Relaxed surfaces of Au4InSb3 (P-6m2)

Miller indices refer to the conventional cell with roughly a = 4.3 Å, c = 11.2 Å. A slab's termination, or an adsorbate's site, needn't be the most stable one. Unless it was free, the lattice is the bulk crystal's, which may come from another functional.

A (0001) slab (8 Au, 2 In and 6 Sb atoms), relaxed in r2SCAN+rVV10 with the first 8 atoms held:
16
Lattice="4.3706 0 0 0 7.5701 0 0 0 24.0529" pbc="T T F"
Sb 2.185 1.262 9.96
Sb 0 5.047 9.96
Au 0 0 11.359
Au 2.185 3.785 11.359
In 0 2.523 12.727
In 2.185 6.308 12.727
Au 0 0 14.095
Au 2.185 3.785 14.095
Sb 0 2.535 7.377
Sb 2.185 6.32 7.377
Au 0 0.009 8.509
Au 2.185 3.794 8.509
Au 0 2.523 15.691
Au 2.185 6.308 15.691
Sb 0 0 16.739
Sb 2.185 3.785 16.739

A (10-10) slab (12 Au, 3 In and 9 Sb atoms), relaxed in r2SCAN+rVV10 with the first 8 atoms held:
24
Lattice="4.3706 0 0 0 11.1139 0 0 0 24.4335" pbc="T T F"
Sb 2.185 2.767 10.955
Sb 2.185 8.347 10.955
Au 0 1.368 12.217
Au 0 4.156 12.217
Au 0 6.958 12.217
Au 0 9.746 12.217
In 2.185 0 13.478
Sb 2.185 5.557 13.478
Sb 0 2.78 7.264
Sb 0 8.334 7.264
Au 2.185 4.148 8.378
Au 2.185 6.966 8.378
Au 2.185 1.364 8.455
Au 2.185 9.75 8.455
Sb 0 5.557 9.417
In 0 0 9.556
Sb 0 2.85 14.925
Sb 0 8.264 14.925
Au 2.185 1.37 15.938
Au 2.185 9.744 15.938
Au 2.185 4.159 16.098
Au 2.185 6.955 16.098
In 0 0 17.133
Sb 0 5.557 17.263

A (10-13) slab (16 Au, 4 In and 12 Sb atoms), relaxed in r2SCAN+rVV10 with the first 12 atoms held:
32
Lattice="4.3706 0 0 2.1853 15.889 0 0 0 24.3555" pbc="T T F"
Sb 4.371 13.464 10.354
Au 2.185 15.346 10.473
Sb 2.185 1.33 10.583
Au 4.371 10.681 11.118
In 4.371 4.167 11.678
Au 2.185 6.026 11.773
Sb 4.371 7.906 11.89
Au 4.371 1.407 12.465
Sb 2.185 10.759 13.002
Au 4.371 12.641 13.12
Sb 2.185 14.514 13.231
Au 2.185 7.976 13.766
Sb 4.37 0.035 7.706
Au 2.186 1.739 7.836
Au 4.367 6.239 7.773
Sb 4.372 3.6 7.889
Au 2.186 13.223 8.581
Au 4.367 8.756 8.992
In 2.182 6.972 9.174
Sb 2.185 10.604 9.181
Au 2.187 4.036 9.788
In 2.186 1.456 14.195
Au 4.371 3.248 14.493
Sb 2.191 5.173 14.505
Au 4.372 14.652 15.241
Sb 4.372 8.188 15.645
Au 2.189 10.142 15.729
Sb 4.374 11.816 15.834
Au 4.376 5.553 16.175
In 2.187 15.533 16.707
Au 2.188 1.426 16.957
Sb 4.374 2.975 17.298
